Relaxed crystal structures

CsGdS4 (P4/nbm), relaxed in r2SCAN+rVV10:
{"group": "P4/nbm", "origin": 2, "cell": {"a": 5.979, "c": 8.595}, "sites": [["Cs", "2a", 0.25, 0.25, 0], ["Gd", "2b", 0.25, 0.25, 0.5], ["S", "8m", 0.1256, 0.8744, 0.3103]]}

AlPS4 (P222), relaxed in r2SCAN+rVV10:
{"group": "P222", "cell": {"a": 5.642, "b": 5.639, "c": 9.512}, "sites": [["Al", "1a", 0, 0, 0], ["P", "1b", 0.5, 0, 0], ["Al", "1g", 0, 0.5, 0.5], ["P", "1d", 0, 0, 0.5], ["S", "4u", 0.2761, 0.2111, 0.1162], ["S", "4u", 0.2076, 0.775, 0.3817]]}

CsPS4 (C2/m), relaxed in r2SCAN+rVV10:
{"group": "C2/m", "cell": {"a": 10.458, "b": 7.175, "c": 9.539, "beta": 105.66}, "sites": [["Cs", "4i", 0.3061, 0, 0.6371], ["P", "4i", 0.1392, 0, 0.188], ["S", "4i", 0.3341, 0, 0.2669], ["S", "4i", 1.0266, 0, 0.3231], ["S", "8j", 0.102, 0.2309, 0.0389]]}

LiPS4 (C2/m), relaxed in r2SCAN+rVV10:
{"group": "C2/m", "cell": {"a": 10.498, "b": 7.045, "c": 9.013, "beta": 121.68}, "sites": [["Li", "4h", 0, 0.2417, 0.5], ["P", "4i", 0.1132, 0, 0.2502], ["S", "4i", 0.3193, 0, 0.4618], ["S", "4i", 0.9347, 0, 0.2719], ["S", "8j", 0.1091, 0.2385, 0.1034]]}

LiPS4 (C2/m), relaxed in r2SCAN:
{"group": "C2/m", "cell": {"a": 10.676, "b": 7.18, "c": 9.173, "beta": 122.29}, "sites": [["Li", "4h", 0, 0.2403, 0.5], ["P", "4i", 0.1143, 0, 0.2494], ["S", "4i", 0.321, 0, 0.4551], ["S", "4i", 0.9416, 0, 0.2758], ["S", "8j", 0.108, 0.2338, 0.1033]]}

CrPS4 (C2/m), relaxed in r2SCAN+rVV10:
{"group": "C2/m", "cell": {"a": 10.878, "b": 7.268, "c": 6.151, "beta": 92.09}, "sites": [["Cr", "4g", 0, 0.2547, 0], ["P", "4i", 0.2977, 0, 0.1641], ["S", "8j", 0.1342, 0.2665, 0.7013], ["S", "4i", 0.1065, 0, 0.1902], ["S", "4i", 0.6294, 0, 0.1457]]}

LiS4Cl (C2), relaxed in r2SCAN+rVV10:
{"group": "C2", "cell": {"a": 19.381, "b": 4.211, "c": 8.058, "beta": 104.06}, "sites": [["Li", "4c", 0.2332, 0.112, 0.3741], ["Cl", "4c", 0.2253, 0.1136, 0.6602], ["S", "4c", 0.1063, 0.1707, 0.1881], ["S", "4c", 0.1215, 0.9273, 0.978], ["S", "4c", 0.0592, 0.1403, 0.765], ["S", "4c", 0.9622, 0.9218, 0.699]]}

MgSiS4 (C2/m), relaxed in r2SCAN+rVV10:
{"group": "C2/m", "cell": {"a": 10.487, "b": 7.006, "c": 9.028, "beta": 119.14}, "sites": [["Mg", "4h", 0, 0.2445, 0.5], ["Si", "4i", 0.1141, 0, 0.2333], ["S", "4i", 0.3198, 0, 0.4588], ["S", "4i", 0.9341, 0, 0.2774], ["S", "8j", 0.109, 0.2517, 0.096]]}
